Relaxed structures from a DFT study of Ti(NH2)Cp adsorbed on N/Ti-terminated TiN(100)

They can include metastable forms and reference structures, such as a clean host or a free molecule. Learned potentials proposed many of the starting structures, and made any amorphous part.

A slab (C5H7N49Ti49), relaxed in rev-vdW-DF2 with the first 48 atoms held:
110
Lattice="10.7848 0 0 -4.148 9.9552 0 0 0 25" pbc="T T F"
N 0.01 0 6
Ti 2.084 0.415 6
N 4.158 0.83 6
Ti 6.232 1.244 6
N 8.306 1.659 6
Ti -0.405 2.074 6
N 1.669 2.489 6
Ti 3.743 2.904 6
N 5.817 3.318 6
Ti 7.891 3.733 6
N -0.82 4.148 6
Ti 1.254 4.563 6
N 3.328 4.978 6
Ti 5.402 5.392 6
N 7.476 5.807 6
Ti -1.234 6.222 6
N 0.84 6.637 6
Ti 2.914 7.052 6
N 4.988 7.466 6
Ti 7.062 7.881 6
N -1.649 8.296 6
Ti 0.425 8.711 6
N 2.499 9.126 6
Ti 4.573 9.54 6
Ti 0.01 0 8.115
N 2.084 0.415 8.115
Ti 4.158 0.83 8.115
N 6.232 1.244 8.115
Ti 8.306 1.659 8.115
N -0.405 2.074 8.115
Ti 1.669 2.489 8.115
N 3.743 2.904 8.115
Ti 5.817 3.318 8.115
N 7.891 3.733 8.115
Ti -0.82 4.148 8.115
N 1.254 4.563 8.115
Ti 3.328 4.978 8.115
N 5.402 5.392 8.115
Ti 7.476 5.807 8.115
N -1.234 6.222 8.115
Ti 0.84 6.637 8.115
N 2.914 7.052 8.115
Ti 4.988 7.466 8.115
N 7.062 7.881 8.115
Ti -1.649 8.296 8.115
N 0.425 8.711 8.115
Ti 2.499 9.126 8.115
N 4.573 9.54 8.115
Ti 2.061 0.436 10.23
N 4.155 0.829 10.24
Ti 6.245 1.246 10.222
N 8.312 1.662 10.245
N 1.667 2.487 10.241
Ti 3.715 2.894 10.22
N 5.815 3.319 10.238
Ti 7.915 3.723 10.229
Ti 1.242 4.536 10.228
N 3.326 4.978 10.238
Ti 5.408 5.393 10.209
N 7.475 5.806 10.24
Ti -1.236 6.211 10.219
N 0.839 6.634 10.24
Ti 2.913 7.054 10.21
N 4.986 7.466 10.239
Ti 7.06 7.889 10.219
N -1.65 8.299 10.243
Ti 0.42 8.714 10.21
N 2.498 9.125 10.235
Ti 4.582 9.555 10.229
N 0.01 0.003 10.256
Ti -0.396 2.077 10.334
N -0.818 4.145 10.256
Ti 4.166 0.818 12.223
Ti 5.804 3.336 12.219
Ti 3.33 4.99 12.223
Ti 7.459 5.811 12.232
Ti 0.852 6.649 12.23
Ti 4.971 7.454 12.23
Ti -1.634 8.291 12.233
Ti 2.494 9.106 12.223
Ti 8.238 1.645 12.291
Ti -0.837 4.234 12.305
Ti 6.66 9.868 12.303
N 2.1 0.395 12.375
N 6.214 1.239 12.37
N -0.408 2.072 12.396
Ti 1.73 2.501 12.365
N 3.771 2.911 12.359
N 7.869 3.747 12.374
N 1.265 4.589 12.373
N 5.398 5.393 12.381
N -1.236 6.234 12.395
N 2.912 7.05 12.384
N 7.06 7.869 12.396
N 0.425 8.709 12.381
N 4.556 9.518 12.376
Ti -0.367 2.089 14.331
H 7.359 1.466 14.439
N 1.627 2.483 14.545
C 8.26 1.655 15.034
H 2.196 1.75 14.981
H 1.876 3.376 14.983
H 8.156 3.875 15.389
H 4.887 9.534 15.426
C 9.091 0.645 15.624
C 8.625 2.92 15.606
C 9.653 2.677 16.549
C 9.937 1.288 16.561
H -0.07 0.804 17.149
H -0.609 3.437 17.125

A slab (C5H7N49Ti49, net moment 0.9 μB), relaxed in rev-vdW-DF2 with the first 48 atoms held:
110
Lattice="10.7848 0 0 -4.148 9.9552 0 0 0 25" pbc="T T F"
N 0.01 0 6
Ti 2.084 0.415 6
N 4.158 0.83 6
Ti 6.232 1.244 6
N 8.306 1.659 6
Ti -0.405 2.074 6
N 1.669 2.489 6
Ti 3.743 2.904 6
N 5.817 3.318 6
Ti 7.891 3.733 6
N -0.82 4.148 6
Ti 1.254 4.563 6
N 3.328 4.978 6
Ti 5.402 5.392 6
N 7.476 5.807 6
Ti -1.234 6.222 6
N 0.84 6.637 6
Ti 2.914 7.052 6
N 4.988 7.466 6
Ti 7.062 7.881 6
N -1.649 8.296 6
Ti 0.425 8.711 6
N 2.499 9.126 6
Ti 4.573 9.54 6
Ti 0.01 0 8.115
N 2.084 0.415 8.115
Ti 4.158 0.83 8.115
N 6.232 1.244 8.115
Ti 8.306 1.659 8.115
N -0.405 2.074 8.115
Ti 1.669 2.489 8.115
N 3.743 2.904 8.115
Ti 5.817 3.318 8.115
N 7.891 3.733 8.115
Ti -0.82 4.148 8.115
N 1.254 4.563 8.115
Ti 3.328 4.978 8.115
N 5.402 5.392 8.115
Ti 7.476 5.807 8.115
N -1.234 6.222 8.115
Ti 0.84 6.637 8.115
N 2.914 7.052 8.115
Ti 4.988 7.466 8.115
N 7.062 7.881 8.115
Ti -1.649 8.296 8.115
N 0.425 8.711 8.115
Ti 2.499 9.126 8.115
N 4.573 9.54 8.115
Ti 2.09 0.419 10.202
Ti -0.425 2.077 10.218
N 1.669 2.489 10.235
Ti 3.768 2.897 10.221
Ti 7.879 3.721 10.178
N -0.829 4.146 10.232
Ti 1.241 4.558 10.214
N 3.322 4.984 10.234
Ti 5.413 5.371 10.215
N 7.476 5.799 10.233
Ti -1.242 6.217 10.22
N 0.839 6.641 10.233
Ti 2.911 7.081 10.213
N 4.987 7.468 10.236
Ti 7.063 7.869 10.215
N -1.644 8.299 10.236
Ti 0.447 8.731 10.22
N 2.501 9.132 10.242
Ti 4.548 9.561 10.233
N -4.139 9.951 10.237
N 4.162 0.833 10.253
Ti 6.242 1.248 10.33
N 8.302 1.664 10.264
N 5.822 3.312 10.265
Ti 1.673 2.495 12.222
Ti -0.752 4.185 12.222
Ti 3.29 4.995 12.217
Ti 7.485 5.887 12.223
Ti 0.83 6.64 12.219
Ti 4.99 7.471 12.217
Ti -1.645 8.29 12.224
Ti -4.106 9.93 12.223
Ti 4.081 0.817 12.277
Ti 8.398 1.584 12.335
Ti 5.697 3.368 12.338
N 2.078 0.413 12.382
N 6.23 1.253 12.374
N -0.383 2.078 12.361
N 3.709 2.92 12.382
N 1.25 4.568 12.386
N 5.395 5.412 12.355
N -1.234 6.225 12.388
N 2.916 7.024 12.362
N 7.066 7.883 12.389
N 0.408 8.697 12.367
Ti 2.501 9.049 12.355
N 4.604 9.521 12.386
N 7.908 3.768 12.668
C 7.774 3.655 14.167
Ti 6.337 1.188 14.32
H 5.64 4.394 14.607
H 8.308 4.533 14.644
N 2.435 9.141 14.584
H 9.341 2.054 14.673
C 8.275 2.303 14.719
C 6.312 3.531 14.661
H 1.638 8.589 14.919
H 3.28 8.757 15.017
C 6.371 2.821 15.928
C 7.571 2.104 15.982
H 5.607 2.863 16.703
H 7.899 1.454 16.793
